Relaxed point defects in BeZn7TeSe7 (R3m)

Each is one defect in a periodic cell, named by the atoms that it adds and removes. Nearby atoms may have rearranged, and its site needn't be the most stable one. Unless it was free, the lattice is the bulk crystal's, which may come from another functional.

One interstitial Be atom (Be5Se28Te4Zn28, charge +2), relaxed in r2SCAN:
65
Lattice="0 9.2529 6.5417 8.0133 -4.6265 6.5417 8.0133 4.6265 -6.5417" pbc="T T T"
Se 8.003 4.626 -4.185
Zn 8 2.332 -3.26
Zn 6.023 5.761 -3.247
Zn 9.994 5.763 -3.229
Se 8.021 2.195 -0.774
Te 4.014 2.305 -0.799
Te 12.048 2.302 -0.81
Se 10.121 5.843 -0.757
Se 5.905 5.851 -0.764
Te 8.024 9.278 -0.813
Be 8.003 0.01 0.032
Zn 9.955 3.522 0.044
Zn 8.028 6.85 0.04
Be 4.007 6.937 0.035
Be 12.017 6.932 0.034
Be 15.946 -0.026 0.07
Zn 6.226 3.592 0.078
Zn 13.982 3.643 0.12
Zn 10.165 10.198 0.146
Se 8.002 0.033 2.341
Se 4.025 6.923 2.343
Se 12.007 6.931 2.354
Se 3.995 0.01 2.49
Se 12.009 0.023 2.483
Se 2.006 3.454 2.495
Se 6.012 3.471 2.474
Se 10.026 3.47 2.474
Se 14.029 3.461 2.505
Se 8.02 6.945 2.47
Se 6.022 10.385 2.481
Se 10.013 10.413 2.512
Zn 7.885 -2.241 3.194
Zn 8.033 4.635 3.189
Zn 1.998 7.954 3.202
Zn 6.01 1.157 3.279
Zn 10.004 1.169 3.29
Zn 4.01 4.625 3.268
Zn 12.016 4.637 3.299
Zn 6.021 8.068 3.286
Zn 10.028 8.072 3.309
Zn 13.987 8.068 3.301
Se 8.07 -2.468 5.74
Se 1.869 8.259 5.735
Se 5.911 1.25 5.764
Se 10.124 1.23 5.772
Se 4.065 4.486 5.756
Se 12.048 4.509 5.802
Te 8.043 4.63 5.755
Se 6.13 8.144 5.769
Se 14.108 8.149 5.781
Se 9.918 8.175 5.805
Zn 10.148 5.853 6.472
Zn 9.958 -1.026 6.644
Zn 8.026 2.21 6.574
Zn 5.954 5.834 6.582
Zn 13.955 5.843 6.603
Zn 4.09 9.103 6.641
Zn 12.032 9.149 6.603
Se 7.972 2.302 8.998
Se 5.975 5.753 9.004
Se 9.982 5.773 9.148
Zn 8.028 0 9.721
Zn 4.013 6.952 9.726
Zn 12.097 6.983 9.685
Be 9.955 5.745 11.45

Se in place of one Be atom (Be3Se29Te4Zn28, charge +2), relaxed in r2SCAN:
64
Lattice="0 9.2529 6.5417 8.0133 -4.6265 6.5417 8.0133 4.6265 -6.5417" pbc="T T T"
Se 8.042 4.61 -3.88
Te 4.016 2.322 -0.841
Te 12.04 2.297 -0.825
Te 8.008 9.238 -0.837
Se 8.019 2.191 -0.739
Se 5.896 5.846 -0.745
Se 10.123 5.838 -0.737
Be 8.003 0.012 0.017
Zn 6.106 3.522 0.038
Zn 9.955 3.503 0.036
Zn 8.013 6.828 0.039
Be 12.003 6.94 0.018
Zn 4.145 -0.028 0.091
Zn 10.106 10.302 0.092
Se 8.013 0.037 2.316
Se 4.018 6.93 2.329
Se 11.984 6.917 2.315
Se 4.022 -0.002 2.484
Se 12.02 0.002 2.46
Se 2.015 3.47 2.466
Se 6.001 3.47 2.457
Se 10.018 3.467 2.453
Se 14.022 3.466 2.46
Se 8.006 6.944 2.456
Se 6.014 10.396 2.463
Se 10.023 10.395 2.484
Zn 8.014 4.624 3.149
Zn 6.034 1.17 3.277
Zn 10.015 1.165 3.262
Zn 13.953 1.196 3.34
Zn 4.019 4.633 3.272
Zn 12.011 4.621 3.262
Zn 6.008 8.079 3.27
Zn 10.014 8.066 3.276
Zn 2.107 1.208 3.362
Zn 8.017 11.449 3.359
Se 8.053 -2.131 5.628
Se 13.875 7.969 5.627
Se 10.122 1.259 5.746
Se 11.982 4.482 5.746
Te 8.012 4.626 5.7
Se 2.047 8.071 5.695
Se 5.895 1.25 5.757
Se 4.021 4.503 5.756
Se 6.125 8.143 5.755
Se 9.875 8.148 5.755
Zn 8.011 2.222 6.545
Be 12.004 2.322 6.549
Zn 10.093 5.83 6.543
Se 0.03 9.242 6.536
Zn 6.031 -1.031 6.594
Zn 10.045 -1.003 6.604
Zn 13.902 5.685 6.601
Zn 5.936 5.825 6.554
Zn 11.92 9.169 6.593
Se 8.004 2.3 8.98
Se 6.012 5.779 8.985
Se 10.024 5.794 8.978
Zn 10.024 3.463 9.621
Zn 8.017 6.982 9.648
Zn 8.021 -0.013 9.697
Zn 5.969 3.441 9.653
Zn 4.021 6.93 9.715
Zn 12.034 6.939 9.694

Te in place of one Zn atom (Be4Se28Te5Zn27, charge +2), relaxed in r2SCAN:
64
Lattice="0 9.2529 6.5417 8.0133 -4.6265 6.5417 8.0133 4.6265 -6.5417" pbc="T T T"
Se 8.042 4.638 -4.214
Zn 6.04 5.748 -3.272
Zn 10.028 5.777 -3.257
Zn 8.157 2.398 -3.203
Se 8.031 2.184 -0.761
Te 4.008 2.312 -0.781
Te 12.009 2.362 -0.825
Se 5.891 5.798 -0.788
Se 10.083 5.889 -0.772
Te 8.003 9.258 -0.804
Be 8.037 -0.014 0.021
Be 0.12 0.123 0.02
Zn 6.121 3.486 0.046
Zn 9.911 3.551 0.023
Be 3.96 6.771 0.021
Be 12.004 6.948 0.022
Zn 7.952 6.741 0.081
Se 8.023 -0.007 2.322
Se 4.009 6.907 2.328
Se 12.035 6.931 2.34
Se 12.046 -0.01 2.435
Se 9.987 3.436 2.436
Se 14.015 3.437 2.443
Se 4.013 0.017 2.464
Se 1.982 3.481 2.518
Se 5.998 3.454 2.466
Se 8.038 6.929 2.477
Se 10.037 10.392 2.477
Se 6.069 10.373 2.724
Zn 11.995 4.59 3.131
Zn 8.003 4.596 3.17
Zn 8.045 -2.293 3.252
Zn 6.036 1.14 3.278
Zn 10.015 1.117 3.251
Zn 4.017 4.617 3.286
Zn 6.008 7.926 3.34
Zn 2.047 8.085 3.27
Zn 10.058 8.071 3.288
Se 11.805 4.246 5.641
Se 14.245 8.469 5.641
Se 8.038 -2.374 5.746
Se 10.082 1.162 5.745
Te 7.962 4.609 5.715
Se 5.879 1.232 5.76
Se 3.947 4.514 5.77
Se 6.13 8.144 5.782
Se 9.951 8.133 5.762
Se 1.929 8.189 5.754
Zn 6.108 -1.081 6.543
Zn 7.997 2.188 6.544
Zn 9.923 -1.105 6.616
Zn 5.885 5.832 6.565
Zn 10.04 5.813 6.557
Zn 2.144 5.933 6.623
Te 13.731 5.948 6.643
Zn 4.046 9.146 6.586
Zn 12.006 9.215 6.554
Se 8.036 2.334 8.985
Se 6.023 5.826 8.977
Se 10.037 5.764 8.978
Zn 7.963 0.028 9.622
Zn 6.029 3.51 9.676
Zn 4.026 6.963 9.713
Zn 11.961 6.972 9.762

Te in place of one Zn atom (Be4Se28Te5Zn27, charge +1, atomic moments summing to 0.6 μB), loosely relaxed in r2SCAN:
64
Lattice="0 9.2529 6.5417 8.0133 -4.6265 6.5417 8.0133 4.6265 -6.5417" pbc="T T T"
Se 8.051 4.633 -4.214
Zn 6.052 5.762 -3.261
Zn 8.157 2.372 -3.239
Se 8.03 2.182 -0.78
Te 12.002 2.377 -0.826
Se 5.917 5.803 -0.781
Se 10.112 5.872 -0.776
Te 7.998 9.262 -0.803
Te 4.001 2.316 -0.742
Be 0.124 0.094 0.012
Zn 6.129 3.497 0.041
Zn 9.908 3.558 0.016
Be 3.986 6.782 0.012
Zn 8.002 6.834 0.019
Be 12.019 6.939 0.015
Se 8.028 -0.01 2.317
Se 4.019 6.901 2.327
Se 12.045 6.924 2.344
Se 10 3.441 2.432
Se 14.043 3.438 2.437
Se 8.05 6.919 2.449
Se 10.052 10.385 2.449
Se 4.023 0.006 2.463
Se 12.05 -0.002 2.452
Se 6.012 3.45 2.464
Se 1.994 3.474 2.504
Se 6.036 10.392 2.727
Zn 12.027 4.579 3.148
Zn 10.019 1.125 3.249
Zn 8.015 4.603 3.172
Zn 11.945 -2.271 3.27
Zn 6.041 1.137 3.278
Zn 2.028 1.155 3.288
Zn 4.019 4.603 3.288
Zn 6.03 7.94 3.304
Zn 2.042 8.067 3.281
Zn 10.051 8.074 3.275
Se 11.775 4.247 5.643
Se 14.228 8.495 5.642
Se 8.046 -2.387 5.74
Se 10.097 1.162 5.74
Te 7.948 4.609 5.716
Se 5.901 1.219 5.76
Se 3.977 4.498 5.766
Se 6.131 8.147 5.763
Se 9.937 8.141 5.755
Se 1.938 8.166 5.76
Zn 6.116 -1.099 6.546
Zn 8.017 2.189 6.545
Be 8.034 9.24 6.548
Zn 9.916 -1.101 6.623
Zn 2.089 5.845 6.561
Zn 5.879 5.832 6.558
Zn 10.023 5.815 6.567
Zn 4.041 9.135 6.581
Zn 11.994 9.229 6.565
Te 13.41 6.136 6.742
Se 8.05 2.31 8.978
Se 6.025 5.81 8.974
Se 10.032 5.756 8.996
Zn 7.997 0.009 9.722
Zn 6.053 3.484 9.689
Zn 4.025 6.949 9.713
Zn 8.04 6.951 9.791

Te in place of one Be atom (Be3Se28Te5Zn28, charge +1, atomic moments summing to 0.7 μB), relaxed in r2SCAN:
64
Lattice="0 9.2529 6.5417 8.0133 -4.6265 6.5417 8.0133 4.6265 -6.5417" pbc="T T T"
Se 8.044 4.607 -3.702
Zn 5.942 5.822 -3.134
Te 4.034 2.287 -0.828
Te 12.069 2.283 -0.823
Te 8.049 9.236 -0.828
Se 8.036 2.178 -0.732
Se 10.146 5.829 -0.731
Se 5.88 5.854 -0.699
Be 7.985 0.003 0.004
Zn 6.112 3.509 0.026
Zn 9.978 3.49 0.033
Zn 8.029 6.825 0.027
Be 3.994 6.946 0.03
Be 12.003 6.961 0.004
Zn 2.081 3.639 0.056
Zn 5.903 10.254 0.057
Te 15.535 0.284 0.183
Se 8.025 0.045 2.291
Se 4.029 6.925 2.322
Se 11.986 6.905 2.292
Se 6.015 3.466 2.448
Se 14.038 3.455 2.45
Se 8.018 6.932 2.449
Se 4.037 -0.01 2.452
Se 12.04 -0.008 2.451
Se 2.025 3.465 2.464
Se 10.035 3.458 2.453
Se 6.024 10.391 2.464
Se 10.039 10.386 2.452
Zn 8.027 4.615 3.151
Zn 2.057 8.064 3.224
Zn 10.033 1.149 3.255
Zn 6.034 1.16 3.259
Zn 4.034 4.635 3.271
Zn 12.034 4.614 3.256
Zn 6.015 8.066 3.271
Zn 10.024 8.071 3.26
Zn 2.143 1.199 3.369
Zn 8.045 11.421 3.369
Se 8.062 -1.94 5.564
Se 13.724 7.865 5.565
Se 5.877 1.303 5.741
Se 10.144 1.27 5.741
Se 4.033 4.492 5.75
Se 11.984 4.46 5.741
Te 8.02 4.621 5.701
Se 2.11 8.033 5.668
Se 6.139 8.139 5.749
Se 9.821 8.137 5.742
Zn 8.022 2.218 6.548
Zn 5.937 5.824 6.547
Zn 10.102 5.822 6.548
Zn 6.035 -0.955 6.571
Zn 2.145 5.787 6.561
Zn 4.073 9.125 6.561
Zn 11.857 9.128 6.572
Se 8.037 2.299 8.976
Se 6.029 5.771 8.985
Se 10.038 5.767 8.976
Zn 5.982 3.412 9.619
Zn 8.048 6.991 9.619
Zn 8.026 -0.009 9.71
Zn 4.022 6.929 9.708
Zn 12.032 6.93 9.71

Zn in place of one Se atom (Be4Se27Te4Zn29, charge +2), relaxed in r2SCAN:
64
Lattice="0 9.2529 6.5417 8.0133 -4.6265 6.5417 8.0133 4.6265 -6.5417" pbc="T T T"
Se 8.017 4.633 -4.211
Zn 7.993 2.336 -3.267
Zn 6.031 5.759 -3.26
Zn 9.977 5.816 -3.279
Se 8.033 2.197 -0.778
Te 4.043 2.291 -0.848
Te 12.016 2.39 -0.832
Se 5.902 5.837 -0.783
Se 10.062 5.874 -0.769
Te 7.984 9.268 -0.804
Zn 1.981 3.482 0.037
Zn 6.116 3.521 0
Be 4.043 6.945 0.011
Be 8.026 13.844 0.011
Zn 14.206 3.167 0.146
Zn 9.905 3.542 0.065
Zn 7.941 6.864 0.054
Be 11.418 7.287 0.24
Se 8.083 -0.041 2.291
Se 4.002 6.932 2.331
Se 11.978 6.963 2.348
Se 12.04 0.009 2.432
Se 3.977 0.011 2.464
Se 1.988 3.478 2.453
Se 5.985 3.488 2.464
Se 9.998 3.466 2.471
Se 14.013 3.489 2.487
Se 7.991 6.951 2.477
Se 6.01 10.409 2.451
Se 9.995 10.421 2.478
Zn 6.057 1.128 2.764
Zn 10.054 1.153 3.239
Zn 8.014 4.637 3.155
Zn 3.957 4.643 3.262
Zn 11.976 4.632 3.273
Zn 2.033 8.088 3.282
Zn 5.978 8.101 3.274
Zn 9.979 8.117 3.309
Zn 13.996 8.131 3.273
Zn 6.284 0.998 5.647
Se 8.104 -2.487 5.731
Se 10.213 1.163 5.73
Se 12.001 4.508 5.75
Te 7.942 4.59 5.709
Se 14.116 8.171 5.749
Se 3.95 4.541 5.772
Se 6.119 8.136 5.763
Se 1.901 8.161 5.758
Se 9.92 8.151 5.764
Zn 10.083 5.814 6.545
Zn 4.014 9.132 6.542
Be 8.032 9.241 6.512
Zn 12.026 9.176 6.546
Zn 5.89 5.843 6.608
Zn 2.031 5.883 6.596
Zn 13.899 5.854 6.569
Zn 8.369 2.305 6.689
Se 7.991 2.311 9.029
Se 6.003 5.8 9.014
Se 10.017 5.759 8.973
Zn 8.023 -0.007 9.744
Zn 3.997 6.932 9.698
Zn 12.019 6.939 9.675
Zn 8.034 6.908 9.782

Zn in place of one Se atom (Be4Se27Te4Zn29, charge +4), loosely relaxed in r2SCAN:
64
Lattice="0 9.2529 6.5417 8.0133 -4.6265 6.5417 8.0133 4.6265 -6.5417" pbc="T T T"
Se 7.998 4.594 -4.205
Zn 9.942 5.753 -3.259
Zn 6.028 5.736 -3.245
Se 8.06 2.147 -0.773
Te 4.053 2.259 -0.812
Te 12.036 2.383 -0.825
Se 5.929 5.843 -0.766
Se 10.051 5.808 -0.761
Te 8.011 9.227 -0.806
Zn 6.164 3.518 -0.255
Zn 1.971 3.451 0.03
Be 4.05 6.907 0.008
Be 8.018 13.842 0.011
Zn 9.922 3.495 0.073
Zn 7.978 6.831 0.072
Zn 9.845 10.636 0.179
Zn 14.206 2.924 0.268
Be 11.379 7.18 0.283
Se 8.093 -0.083 2.286
Se 3.982 6.949 2.323
Se 12.049 -0.031 2.443
Se 1.922 3.405 2.434
Se 11.971 6.923 2.369
Se 3.94 -0.032 2.466
Se 5.958 3.444 2.461
Se 10.026 3.408 2.473
Se 14.004 3.459 2.534
Se 7.975 6.944 2.489
Se 6.01 10.384 2.462
Se 10.009 10.386 2.528
Zn 6.034 1.016 2.574
Zn 8.118 4.65 3.09
Zn 3.788 4.683 3.111
Zn 10.068 1.102 3.23
Zn 11.976 4.612 3.274
Zn 2.001 8.066 3.309
Zn 5.967 8.098 3.279
Zn 9.985 8.066 3.312
Zn 13.961 8.096 3.315
Zn 7.99 11.557 3.278
Zn 5.916 3.745 4.817
Se 8.107 -2.509 5.73
Se 10.251 1.119 5.722
Se 3.888 4.483 5.792
Se 12.032 4.475 5.751
Te 8.08 4.621 5.759
Se 6.113 8.136 5.761
Se 9.935 8.145 5.76
Se 14.119 8.138 5.768
Se 1.892 8.176 5.763
Be 8.049 9.193 6.533
Zn 13.941 5.826 6.583
Zn 4.001 9.1 6.568
Zn 12.042 9.184 6.552
Zn 5.939 5.927 6.693
Zn 10.353 5.948 6.654
Zn 8.647 2.373 6.848
Se 10.015 5.74 9.011
Se 6 5.755 9.047
Se 7.969 2.295 9.071
Zn 8.006 -0.025 9.737
Zn 4.013 6.911 9.718
Zn 12.033 6.914 9.711
Zn 8.017 6.885 9.795

Zn in place of one Se atom (Be4Se27Te4Zn29, charge -2), relaxed in r2SCAN:
64
Lattice="0 9.2529 6.5417 8.0133 -4.6265 6.5417 8.0133 4.6265 -6.5417" pbc="T T T"
Se 8.008 4.637 -4.222
Zn 8.028 2.34 -3.278
Te 4.07 2.275 -0.887
Se 8.077 2.199 -0.798
Te 12.287 2.579 -0.774
Se 5.864 5.859 -0.804
Se 10.013 5.881 -0.772
Te 8.006 9.256 -0.734
Zn 12.048 0.075 -0.032
Zn 6.138 3.538 -0.026
Zn 10.023 3.536 -0.003
Zn 7.941 6.805 0.065
Be 11.836 7.035 0.103
Se 8.065 -0.029 2.235
Se 3.989 6.938 2.321
Se 4.001 0.017 2.364
Se 12.03 0.021 2.412
Se 5.993 3.475 2.361
Se 10.005 3.474 2.449
Se 11.948 6.977 2.394
Se 1.992 3.476 2.452
Se 14.026 3.473 2.507
Se 8.008 6.915 2.513
Se 6.017 10.403 2.451
Se 10.039 10.429 2.511
Zn 4.028 -2.235 3.215
Zn 10 1.14 3.246
Zn 7.957 4.575 3.215
Zn 14.007 8.084 3.247
Zn 8.016 -2.289 3.251
Zn 2.033 1.144 3.257
Zn 14.034 1.169 3.259
Zn 4.03 4.607 3.261
Zn 12.017 4.644 3.253
Zn 5.991 8.067 3.264
Zn 10.017 8.099 3.339
Zn 6.146 1.098 3.43
Zn 5.508 1.441 5.65
Se 8.076 -2.474 5.733
Se 10.19 1.174 5.73
Se 6.14 8.094 5.743
Se 1.866 8.182 5.739
Te 7.915 4.265 5.767
Se 11.983 4.513 5.756
Se 3.921 4.572 5.771
Se 9.934 8.144 5.788
Se 14.103 8.183 5.752
Be 8.012 -4.614 6.529
Zn 9.996 -1.15 6.544
Be 12.006 2.306 6.53
Zn 5.953 5.742 6.541
Zn 9.963 5.721 6.511
Zn 13.901 5.852 6.55
Zn 4.013 9.106 6.52
Be 8.055 9.227 6.524
Zn 6.596 -0.619 6.628
Zn 7.842 1.528 6.598
Zn 2.085 5.91 6.606
Se 8.011 2.309 9.035
Se 6.002 5.788 8.992
Se 9.997 5.762 8.955
Zn 12.002 6.946 9.64
Zn 8.005 0.01 9.797
Zn 10.003 3.453 9.801

Zn in place of one Se atom (Be4Se27Te4Zn29, charge -4), relaxed in r2SCAN:
64
Lattice="0 9.2529 6.5417 8.0133 -4.6265 6.5417 8.0133 4.6265 -6.5417" pbc="T T T"
Zn 8.287 4.453 -4.687
Zn 7.765 2.806 -3.09
Zn 6.812 5.326 -3.076
Zn 9.441 5.767 -3.1
Te 4.024 2.306 -0.854
Te 8.028 9.243 -0.854
Te 12.02 2.313 -0.844
Se 5.928 5.83 -0.661
Se 8.006 2.155 -0.618
Se 10.15 5.871 -0.625
Be 4.035 6.925 0
Be 8.002 0.001 0.074
Zn 6.092 3.515 0.119
Zn 9.944 3.515 0.089
Zn 8.017 6.846 0.119
Be 12.014 6.949 0.072
Se 8.009 0.012 2.342
Se 4.028 6.929 2.282
Se 12.01 6.938 2.342
Se 2.032 3.53 2.441
Se 5.977 10.356 2.447
Se 12.212 0.033 2.487
Se 3.817 0.095 2.503
Se 14.085 3.301 2.485
Se 5.995 3.443 2.546
Se 10.061 3.443 2.513
Se 8.028 6.958 2.546
Se 9.853 10.505 2.503
Zn 5.923 1.043 3.236
Zn 10.132 1.039 3.179
Zn 8.037 4.606 3.157
Zn 12.17 4.589 3.184
Zn 2.065 8.062 3.194
Zn 10.07 8.211 3.244
Zn 3.987 4.658 3.272
Zn 5.976 8.098 3.272
Se 8.008 -2.376 5.625
Se 14.077 8.134 5.625
Se 1.91 8.151 5.612
Se 10.141 1.207 5.725
Se 12.041 4.499 5.728
Te 8.012 4.628 5.726
Se 5.893 1.206 5.776
Se 3.97 4.535 5.781
Se 6.07 8.176 5.782
Se 9.917 8.172 5.78
Zn 8.023 2.176 6.525
Zn 5.899 5.849 6.55
Zn 10.141 5.843 6.529
Zn 6.107 -1.128 6.628
Zn 9.941 -1.125 6.567
Zn 13.962 5.838 6.573
Zn 2.047 5.897 6.631
Zn 3.929 9.158 6.632
Zn 12.047 9.155 6.63
Se 8.002 2.336 8.954
Se 5.938 5.826 8.976
Se 9.993 5.786 8.958
Zn 7.99 -0.013 9.636
Zn 3.88 7.013 9.65
Zn 12.023 6.969 9.636
Zn 5.963 3.478 9.733
Zn 7.983 6.98 9.732
Be 7.979 4.651 12.85

Zn in place of one Se atom (Be4Se27Te4Zn29, charge +3, atomic moments summing to 0.5 μB), relaxed in r2SCAN:
64
Lattice="0 9.2529 6.5417 8.0133 -4.6265 6.5417 8.0133 4.6265 -6.5417" pbc="T T T"
Se 8.009 4.612 -4.206
Zn 8 2.32 -3.268
Zn 9.963 5.784 -3.274
Zn 6.028 5.74 -3.235
Se 8.047 2.172 -0.777
Te 4.036 2.282 -0.836
Te 12.019 2.377 -0.828
Se 5.906 5.823 -0.758
Se 10.051 5.839 -0.77
Te 8.001 9.251 -0.828
Zn 6.133 3.494 -0.09
Be 4.034 6.926 0.013
Zn 7.955 6.853 0.043
Be 8.037 13.83 0.011
Zn 9.913 3.52 0.071
Zn 9.972 10.531 0.107
Zn 14.202 2.935 0.247
Be 11.447 7.185 0.247
Se 8.07 -0.041 2.31
Se 3.989 6.955 2.328
Se 12.041 -0.004 2.435
Se 1.973 3.451 2.447
Se 11.974 6.943 2.366
Se 3.972 0.014 2.47
Se 5.985 3.506 2.466
Se 10.005 3.453 2.475
Se 14.017 3.467 2.524
Se 7.99 6.984 2.463
Se 6.016 10.403 2.45
Se 10.025 10.414 2.497
Zn 6.046 1.095 2.85
Zn 8.061 4.686 3.101
Zn 10.055 1.135 3.231
Zn 3.901 4.679 3.187
Zn 11.98 4.62 3.27
Zn 2.009 8.079 3.292
Zn 5.973 8.11 3.274
Zn 9.989 8.109 3.315
Zn 13.978 8.11 3.296
Zn 6.014 2.855 5.068
Se 8.117 -2.511 5.729
Se 10.204 1.155 5.721
Se 12.029 4.488 5.748
Te 7.988 4.655 5.705
Se 3.999 4.457 5.751
Se 1.915 8.142 5.763
Se 9.909 8.132 5.774
Se 6.105 8.153 5.76
Se 14.12 8.159 5.758
Be 8.022 9.227 6.54
Zn 12.021 9.17 6.545
Zn 9.984 -1.147 6.579
Zn 13.93 5.849 6.571
Zn 5.892 5.901 6.637
Zn 10.233 5.864 6.616
Zn 4.008 9.135 6.563
Zn 8.443 2.346 6.717
Se 7.973 2.317 9.019
Se 6.004 5.776 9.021
Se 10.018 5.758 9.005
Zn 8.027 -0.002 9.716
Zn 4.024 6.946 9.707
Zn 12.037 6.936 9.691
Zn 8.02 6.911 9.783

Zn in place of one Se atom (Be4Se27Te4Zn29, charge -1, atomic moments summing to 0.5 μB), relaxed in r2SCAN:
64
Lattice="0 9.2529 6.5417 8.0133 -4.6265 6.5417 8.0133 4.6265 -6.5417" pbc="T T T"
Se 8 4.629 -4.221
Zn 8.019 2.333 -3.264
Zn 10.001 5.787 -3.274
Te 4.093 2.263 -0.872
Se 8.086 2.193 -0.779
Te 12.292 2.573 -0.761
Se 5.875 5.849 -0.8
Se 9.993 5.874 -0.78
Te 8.008 9.255 -0.731
Zn 12.055 0.06 -0.029
Zn 2.011 3.463 0.008
Zn 6.154 3.526 -0.013
Zn 10.028 3.53 0.004
Be 11.776 7.076 0.023
Zn 7.932 6.818 0.082
Se 8.021 -0.006 2.303
Se 3.996 6.947 2.322
Se 11.955 6.977 2.337
Se 3.97 0.006 2.398
Se 12.025 0.02 2.413
Se 5.987 3.499 2.4
Se 1.99 3.476 2.453
Se 10.012 3.471 2.451
Se 14.039 3.488 2.471
Se 8.005 6.913 2.523
Se 6.018 10.403 2.452
Se 10.037 10.431 2.525
Zn 4.033 -2.269 3.24
Zn 6.01 1.157 3.241
Zn 14.03 1.177 3.25
Zn 7.989 4.584 3.24
Zn 12.023 4.652 3.237
Zn 8.019 -2.305 3.258
Zn 10.013 1.145 3.257
Zn 3.994 4.636 3.269
Zn 5.993 8.079 3.278
Zn 10.013 8.098 3.326
Se 8.105 -2.486 5.738
Se 10.212 1.16 5.737
Zn 5.53 1.431 5.655
Se 11.99 4.513 5.739
Se 1.877 8.176 5.741
Se 14.106 8.176 5.738
Te 7.924 4.262 5.78
Se 3.914 4.597 5.763
Se 6.149 8.091 5.762
Se 9.935 8.143 5.794
Be 12.02 2.311 6.534
Zn 5.962 5.74 6.545
Zn 9.981 5.722 6.513
Zn 4.028 9.098 6.527
Be 8.047 9.232 6.55
Zn 6.622 -0.675 6.596
Zn 7.901 1.543 6.591
Zn 2.068 5.912 6.625
Zn 13.899 5.853 6.551
Se 8.004 2.291 9.012
Se 6.006 5.785 8.993
Se 9.999 5.768 8.955
Zn 12.008 6.945 9.649
Zn 8.009 0.004 9.807
Zn 5.989 3.454 9.778
Zn 10.001 3.453 9.791
Be 8.014 4.625 13.075

Zn in place of one Se atom (Be4Se27Te4Zn29, charge -3, atomic moments summing to 0.5 μB), relaxed in r2SCAN:
64
Lattice="0 9.2529 6.5417 8.0133 -4.6265 6.5417 8.0133 4.6265 -6.5417" pbc="T T T"
Zn 8.308 4.455 -4.634
Zn 7.581 2.728 -3.145
Zn 9.437 5.957 -3.146
Zn 6.881 5.289 -2.932
Te 4.028 2.308 -0.857
Te 12.031 2.306 -0.852
Te 8.028 9.236 -0.858
Se 8.006 2.152 -0.665
Se 10.153 5.871 -0.665
Se 5.935 5.826 -0.631
Zn 9.947 3.511 0.034
Be 4.028 6.928 0.002
Be 8.012 0.003 0.065
Zn 6.104 3.497 0.117
Zn 8.037 6.844 0.118
Be 12.017 6.939 0.064
Se 8.006 0.015 2.347
Se 4.036 6.924 2.292
Se 12.004 6.938 2.346
Se 2.03 3.588 2.427
Se 5.923 10.329 2.427
Se 12.186 0.038 2.489
Se 3.821 0.104 2.497
Se 14.072 3.312 2.487
Se 6.003 3.436 2.542
Se 10.05 3.451 2.468
Se 8.039 6.96 2.543
Se 9.835 10.512 2.497
Zn 10.119 1.078 3.189
Zn 8.042 4.608 3.159
Zn 12.138 4.578 3.19
Zn 2.065 8.061 3.182
Zn 5.925 1.057 3.262
Zn 4.015 4.654 3.291
Zn 5.992 8.076 3.291
Zn 10.061 8.214 3.264
Se 1.948 8.127 5.606
Se 8.024 -2.403 5.651
Se 10.139 1.213 5.718
Se 12.033 4.493 5.719
Te 8.016 4.625 5.72
Se 14.108 8.134 5.653
Se 5.898 1.194 5.78
Se 3.983 4.522 5.788
Se 6.088 8.17 5.788
Se 9.929 8.175 5.782
Zn 9.945 -1.12 6.546
Zn 8.022 2.179 6.524
Zn 10.137 5.843 6.525
Zn 13.957 5.828 6.546
Zn 6.112 -1.14 6.628
Zn 5.912 5.84 6.559
Zn 2.054 5.869 6.629
Zn 3.956 9.164 6.628
Zn 12.059 9.156 6.631
Se 7.991 2.353 8.954
Se 5.927 5.831 8.982
Se 9.973 5.784 8.955
Zn 7.963 0.013 9.633
Zn 3.869 7.018 9.65
Zn 11.986 6.978 9.634
Zn 5.957 3.486 9.752
Zn 7.972 6.978 9.751
Be 8.065 4.6 12.852

Zn in place of one Te atom (Be4Se28Te3Zn29, charge +4), loosely relaxed in r2SCAN:
64
Lattice="0 9.2529 6.5417 8.0133 -4.6265 6.5417 8.0133 4.6265 -6.5417" pbc="T T T"
Se 8.012 4.627 -4.227
Zn 8.019 2.333 -3.293
Zn 4.273 2.459 -3.333
Zn 11.78 2.45 -3.343
Zn 6.031 5.77 -3.288
Zn 10.003 5.767 -3.294
Zn 8.019 8.941 -3.332
Te 4.002 2.311 -0.85
Te 12.02 2.313 -0.854
Se 8.01 2.195 -0.808
Se 5.902 5.846 -0.803
Se 10.118 5.846 -0.808
Te 8.014 9.258 -0.85
Be 8 0.037 -0.001
Be 16.015 0.009 0.018
Zn 6.103 3.524 -0.001
Zn 9.923 3.525 -0.002
Zn 8.014 6.832 -0.001
Be 4.028 6.927 -0.009
Be 11.983 6.934 -0.002
Se 8.01 0.042 2.293
Se 4.044 6.919 2.288
Se 11.981 6.922 2.292
Se 4.022 0.037 2.405
Se 12.01 0.039 2.401
Se 2.05 3.458 2.399
Se 13.982 3.457 2.4
Se 6.042 10.376 2.398
Se 9.991 10.377 2.405
Se 6 3.467 2.466
Se 10.027 3.465 2.465
Se 8.012 6.949 2.466
Zn 8.015 4.625 2.777
Zn 6.032 1.148 3.235
Zn 10.002 1.145 3.226
Zn 4.013 4.649 3.229
Zn 12.023 4.646 3.227
Zn 5.995 8.081 3.229
Zn 10.035 8.081 3.235
Zn 8.023 -2.11 3.367
Zn 2.193 7.987 3.384
Zn 13.851 7.985 3.369
Se 5.892 1.263 5.715
Se 10.125 1.256 5.708
Se 4.03 4.49 5.711
Se 11.989 4.483 5.709
Se 6.142 8.146 5.711
Se 9.865 8.148 5.715
Se 8.007 -2.415 5.765
Se 1.898 8.158 5.775
Se 14.11 8.155 5.767
Zn 6.087 -1.087 6.517
Zn 9.935 -1.092 6.518
Zn 2.097 5.828 6.526
Zn 13.928 5.823 6.518
Zn 4.017 9.151 6.526
Zn 11.999 9.152 6.518
Zn 8.012 1.805 6.608
Zn 5.578 6.034 6.602
Zn 10.456 6.04 6.604
Zn 8.023 4.613 8.441
Se 8.016 2.315 8.987
Se 6.021 5.776 8.977
Se 10.01 5.776 8.981
